Relaxed point defects in ZnGa3ON3 (P1)

Each is one defect in a periodic cell, named by the atoms that it adds and removes. Nearby atoms may have rearranged, and its site needn't be the most stable one. Unless it was free, the lattice is the bulk crystal's, which may come from another functional.

Mg in place of one Ga atom (Ga35MgN36O12Zn12, charge -1), relaxed in r2SCAN:
96
Lattice="9.5924 -5.5389 0.0004 0.0018 11.0775 0.0001 6.3851 -0.0126 10.3934" pbc="T T T"
Ga 7.949 -2.789 0.049
Zn 6.401 -0.004 0.002
Ga 1.535 2.697 0.049
Ga 4.752 2.747 0.043
Ga 7.932 2.695 0.042
Ga 6.291 5.526 0.046
Zn 9.591 5.54 0.003
Ga 1.571 8.281 0.043
Ga 3.099 -0.022 0.053
Ga 9.502 -0.011 0.053
Ga 4.719 8.23 0.051
N 7.93 -2.847 1.98
N 3.186 0.007 1.972
N 9.578 0.007 1.973
N 1.543 2.741 1.995
N 4.733 2.692 1.977
N 7.937 2.741 1.988
N 6.378 5.544 1.963
N 1.521 8.239 1.988
N 4.75 8.289 2.006
O 6.284 0.002 2.074
O 3.086 5.533 2.083
O 9.477 5.545 2.073
Zn 7.986 -0.98 2.572
Ga 3.156 1.816 2.645
Ga 9.55 1.817 2.649
Zn 4.783 4.563 2.565
Ga 3.115 7.407 2.643
Ga 6.353 7.353 2.641
Zn 1.59 10.101 2.569
Ga 9.511 -3.67 2.673
Ga 4.693 -0.957 2.668
Ga 11.087 -0.955 2.663
Ga 6.317 1.867 2.657
Ga 7.884 4.582 2.655
N 9.501 -3.741 4.589
N 4.744 -0.91 4.59
N 11.133 -0.912 4.584
N 3.173 1.801 4.574
N 6.311 1.802 4.575
N 9.561 1.802 4.584
N 7.931 4.627 4.57
N 3.113 7.336 4.57
N 6.361 7.332 4.567
O 7.931 -0.943 4.663
O 4.734 4.581 4.675
O 11.148 4.577 4.661
Zn 11.14 -2.802 5.214
Ga 4.736 2.673 5.24
Zn 7.939 2.75 5.198
Ga 11.134 2.674 5.236
Zn 4.744 8.276 5.193
Ga 6.29 0.009 5.267
Ga 9.584 0.008 5.262
Ga 12.679 0.005 5.262
Ga 6.389 5.549 5.259
Ga 9.484 5.529 5.277
Ga 12.783 5.549 5.262
Ga 7.917 8.216 5.253
N 6.374 0.007 7.184
N 9.479 -0.019 7.177
N 12.785 -0.013 7.181
N 4.747 2.742 7.178
N 11.14 2.715 7.175
N 9.588 5.443 7.155
N 6.283 5.525 7.174
N 12.686 5.522 7.175
N 7.851 8.323 7.15
O 11.214 -2.824 7.263
O 7.933 2.664 7.29
O 4.72 8.214 7.289
Ga 12.76 -3.751 7.833
Ga 7.919 -0.961 7.834
Ga 14.336 -0.95 7.84
Zn 11.133 -0.915 7.796
Ga 9.561 1.776 7.834
Zn 7.947 4.647 7.792
Ga 11.124 4.579 7.827
Zn 14.329 4.631 7.792
Ga 6.372 7.331 7.827
Mg 9.545 7.357 7.815
Ga 6.306 1.791 7.865
Ga 12.701 1.776 7.861
N 12.735 -3.724 9.779
N 7.968 -0.987 9.78
N 14.375 -0.993 9.78
N 9.531 1.81 9.778
N 6.328 1.863 9.781
N 12.724 1.856 9.779
N 11.176 4.536 9.774
N 6.332 7.352 9.775
N 9.529 7.406 9.838
O 11.086 -0.99 9.877
O 7.879 4.533 9.876
O 14.277 4.539 9.87
Zn 9.588 5.545 10.362

Mg in place of one Ga atom (Ga35MgN36O12Zn12, charge +1, atomic moments summing to 1.6 μB), relaxed in r2SCAN:
96
Lattice="9.5924 -5.5389 0.0004 0.0018 11.0775 0.0001 6.3851 -0.0126 10.3934" pbc="T T T"
Ga 1.535 2.688 0.041
Ga 4.754 2.74 0.045
Ga 7.932 2.695 0.045
Zn 3.19 5.539 0.006
Zn 9.587 5.533 0.004
Ga 4.732 8.235 0.043
Ga 1.555 8.281 0.049
Ga 7.95 -2.792 0.052
Ga 3.098 -0.02 0.068
Ga 9.5 -0.019 0.058
Ga 6.296 5.526 0.051
N 7.933 -2.849 1.984
N 3.182 -0.002 1.987
O 6.295 0.004 2.05
N 9.584 -0.007 1.973
N 1.544 2.735 1.984
N 4.744 2.689 1.969
N 7.944 2.737 1.991
N 6.382 5.541 1.972
N 1.535 8.218 1.976
N 4.742 8.273 1.987
O 3.086 5.535 2.075
O 9.477 5.535 2.068
Ga 4.711 -0.959 2.649
Zn 7.982 -0.981 2.565
Ga 3.164 1.824 2.632
Ga 9.551 1.803 2.636
Ga 6.321 1.86 2.648
Zn 11.174 4.546 2.578
Zn 4.787 4.555 2.56
Ga 6.353 7.352 2.629
Ga 9.517 -3.685 2.651
Ga 11.093 -0.967 2.654
Ga 7.887 4.577 2.654
Ga 3.12 7.4 2.655
N 4.827 -0.943 4.547
N 3.19 1.865 4.545
N 9.516 -3.756 4.579
N 11.154 -0.93 4.585
N 6.314 1.798 4.573
N 9.549 1.767 4.574
O 11.03 4.515 4.646
N 7.916 4.625 4.583
N 3.108 7.336 4.582
N 6.37 7.351 4.573
O 7.957 -0.964 4.677
O 4.747 4.601 4.676
Zn 11.136 -2.81 5.201
Ga 4.74 2.689 5.24
Zn 7.936 2.745 5.187
Ga 11.103 2.667 5.238
Mg 12.69 5.477 5.217
Ga 7.942 8.222 5.238
Zn 4.729 8.294 5.188
Ga 6.302 -0.001 5.251
Ga 9.588 -0.016 5.257
Ga 12.697 -0.001 5.258
Ga 6.377 5.548 5.255
Ga 9.478 5.514 5.252
N 6.388 -0.018 7.178
N 9.489 -0.027 7.175
N 12.785 -0.019 7.181
N 4.739 2.735 7.179
N 11.126 2.726 7.179
N 6.294 5.521 7.173
N 9.584 5.516 7.179
N 12.677 5.514 7.235
N 7.938 8.271 7.176
O 11.137 -2.866 7.282
O 7.94 2.668 7.282
O 4.747 8.209 7.276
Ga 12.763 -3.779 7.845
Zn 11.137 -0.917 7.811
Ga 9.563 1.77 7.844
Zn 7.94 4.616 7.806
Zn 14.32 4.631 7.794
Ga 6.368 7.318 7.842
Ga 7.941 -0.966 7.854
Ga 14.339 -0.968 7.853
Ga 6.305 1.782 7.861
Ga 12.704 1.784 7.855
Ga 11.146 4.571 7.867
Ga 9.511 7.318 7.857
N 12.729 -3.718 9.788
N 7.974 -0.999 9.782
N 14.375 -0.996 9.781
N 9.533 1.803 9.778
N 6.328 1.855 9.774
N 12.729 1.86 9.766
N 11.161 4.539 9.799
N 6.338 7.346 9.776
N 9.528 7.396 9.77
O 11.078 -0.999 9.866
O 7.883 4.532 9.859
O 14.279 4.534 9.87
Zn 12.784 -0.01 10.388

Mg in place of one Ga atom (Ga35MgN36O12Zn12, atomic moments summing to 0.8 μB), relaxed in r2SCAN:
96
Lattice="9.5924 -5.5389 0.0004 0.0018 11.0775 0.0001 6.3851 -0.0126 10.3934" pbc="T T T"
Ga 7.95 -2.794 0.048
Ga 1.534 2.685 0.039
Ga 4.756 2.74 0.041
Ga 7.932 2.693 0.043
Zn 3.196 5.535 0.002
Ga 6.298 5.518 0.043
Ga 4.732 8.231 0.042
Ga 1.558 8.28 0.044
Ga 3.101 -0.024 0.068
Ga 9.5 -0.022 0.057
N 7.933 -2.852 1.984
N 3.185 -0.005 1.986
N 9.584 -0.008 1.975
N 1.543 2.732 1.984
N 4.743 2.686 1.968
N 7.944 2.734 1.991
N 6.383 5.538 1.969
N 1.536 8.215 1.974
N 4.743 8.27 1.987
O 6.297 0.002 2.053
O 3.085 5.533 2.077
O 9.48 5.531 2.069
Zn 7.983 -0.984 2.57
Ga 3.165 1.82 2.639
Ga 9.552 1.803 2.637
Zn 4.789 4.553 2.56
Ga 6.353 7.347 2.629
Zn 1.587 10.082 2.581
Ga 9.517 -3.687 2.653
Ga 4.711 -0.962 2.66
Ga 11.092 -0.97 2.659
Ga 6.319 1.858 2.652
Ga 7.887 4.576 2.655
Ga 3.121 7.398 2.657
N 3.181 1.862 4.547
N 9.513 -3.759 4.579
N 4.827 -0.947 4.553
N 11.145 -0.927 4.587
N 6.31 1.799 4.575
N 9.549 1.769 4.575
O 11.035 4.515 4.644
N 7.918 4.623 4.581
N 3.109 7.331 4.583
N 6.373 7.34 4.573
O 7.956 -0.965 4.676
O 4.742 4.6 4.674
Zn 11.136 -2.808 5.205
Ga 4.729 2.682 5.24
Zn 7.933 2.744 5.191
Ga 11.105 2.668 5.241
Mg 12.7 5.481 5.226
Ga 7.939 8.22 5.242
Zn 4.732 8.295 5.186
Ga 6.293 -0.001 5.263
Ga 9.587 -0.012 5.267
Ga 12.69 -0.004 5.267
Ga 6.377 5.542 5.263
Ga 9.478 5.511 5.262
N 6.395 -0.019 7.183
N 9.492 -0.027 7.179
N 12.782 -0.021 7.184
N 4.735 2.736 7.179
N 11.126 2.727 7.179
N 6.289 5.518 7.175
N 9.578 5.513 7.181
N 12.679 5.509 7.24
N 7.936 8.27 7.177
O 11.133 -2.868 7.285
O 7.939 2.666 7.284
O 4.745 8.203 7.277
Ga 12.763 -3.792 7.839
Ga 7.941 -0.958 7.846
Ga 14.335 -0.96 7.846
Zn 11.137 -0.916 7.81
Ga 9.563 1.768 7.841
Zn 7.937 4.622 7.803
Zn 14.321 4.639 7.784
Ga 6.365 7.312 7.838
Ga 6.302 1.776 7.856
Ga 12.702 1.782 7.853
Ga 11.145 4.587 7.854
Ga 9.509 7.308 7.855
N 12.73 -3.721 9.788
N 7.979 -1 9.781
N 14.377 -0.998 9.781
N 9.533 1.801 9.779
N 6.327 1.853 9.773
N 12.729 1.858 9.766
N 11.162 4.536 9.796
N 6.339 7.344 9.776
N 9.528 7.394 9.77
O 11.082 -1.001 9.874
O 7.883 4.53 9.869
O 14.285 4.53 9.882
Zn 12.79 -0.013 10.387
Zn 6.386 11.055 10.392

One N vacancy (Ga36N35O12Zn12, net moment 0.8 μB), relaxed in r2SCAN:
95
Lattice="9.5924 -5.5389 0.0004 -0.0018 -11.0775 -0.0001 -15.9774 5.5515 -10.3938" pbc="T T T"
Zn -9.585 -5.532 -10.389
Ga -14.422 2.752 -10.353
Ga -8.027 -8.321 -10.344
Ga -12.88 -5.553 -10.35
Ga -6.482 -5.546 -10.331
Ga -14.445 -2.838 -10.348
Ga -11.237 -2.783 -10.343
Ga -8.055 -2.831 -10.343
Ga -9.68 -0.009 -10.332
Ga -11.247 2.704 -10.343
N -8.044 -8.381 -8.411
N -4.839 -8.337 -8.384
N -12.8 -5.543 -8.422
N -6.396 -5.534 -8.414
N -4.856 -2.85 -8.422
N -11.277 -2.846 -8.386
N -8.051 -2.792 -8.393
N -9.598 0.012 -8.417
N -11.235 2.749 -8.397
O -9.701 -5.525 -8.311
O -3.303 -5.528 -8.327
O -6.506 0.008 -8.321
Ga -3.255 -9.287 -7.754
Zn -7.997 -6.511 -7.82
Zn -11.196 -0.963 -7.811
Zn -4.813 -0.987 -7.824
Ga -6.468 -9.214 -7.725
Ga -11.284 -6.493 -7.731
Ga -4.884 -6.484 -7.728
Ga -9.675 -3.664 -7.721
Ga -6.433 -3.723 -7.746
Ga -3.271 -3.667 -7.733
Ga -8.094 -0.95 -7.725
Ga -9.62 1.824 -7.743
N -1.685 -11.939 -5.81
N -6.407 -9.262 -5.803
N -0.156 -9.244 -5.801
N -4.815 -6.487 -5.803
N -6.439 -3.76 -5.809
N -3.284 -3.725 -5.814
N 0.002 -3.692 -5.807
N -8.047 -0.896 -5.804
O -8.058 -6.475 -5.712
O -1.625 -6.404 -5.723
O -4.901 -1.001 -5.728
Zn -4.653 -8.416 -5.264
Ga -3.281 -11.011 -5.209
Ga -1.75 -8.33 -5.163
Zn 1.524 -8.331 -5.203
Ga -4.872 -2.878 -5.151
Zn -1.652 -2.769 -5.202
Ga 1.584 -2.84 -5.153
Ga -0.126 -11.043 -5.122
Ga -6.388 -5.555 -5.134
Ga -3.285 -5.517 -5.129
Ga 0.012 -5.489 -5.127
Ga -6.494 0.007 -5.132
N -3.304 0.017 -3.267
N -0.001 -11.078 -3.209
N 3.105 -11.091 -3.217
O -4.82 -8.406 -3.152
N -1.649 -8.323 -3.204
N -3.194 -5.536 -3.207
N -0.093 -5.535 -3.212
N 3.198 -5.543 -3.212
N -4.85 -2.794 -3.212
N 1.557 -2.789 -3.215
O 1.553 -8.396 -3.102
O -1.649 -2.85 -3.101
Ga 1.552 -12.02 -2.553
Zn 4.755 -11.987 -2.608
Ga 3.175 -9.294 -2.557
Ga 4.752 -6.478 -2.564
Zn 1.551 -6.433 -2.59
Ga -0.019 -3.742 -2.553
Ga 3.134 -3.742 -2.552
Zn -1.661 -0.887 -2.619
Ga -3.212 -9.286 -2.546
Ga -0.077 -9.281 -2.537
Ga -1.641 -6.471 -2.546
Ga -3.279 -3.743 -2.528
N 6.343 -14.798 -0.611
N 1.585 -12.065 -0.615
N 7.984 -12.062 -0.607
N 3.142 -9.262 -0.613
N -0.057 -9.21 -0.616
N 6.329 -9.208 -0.606
N 4.791 -6.527 -0.619
N -0.056 -3.717 -0.613
N 3.147 -3.667 -0.632
O 4.691 -12.074 -0.524
O 1.495 -6.537 -0.51
O 7.882 -6.532 -0.534
Zn 3.2 -5.54 -0.007
Zn 9.585 -5.548 -0.003
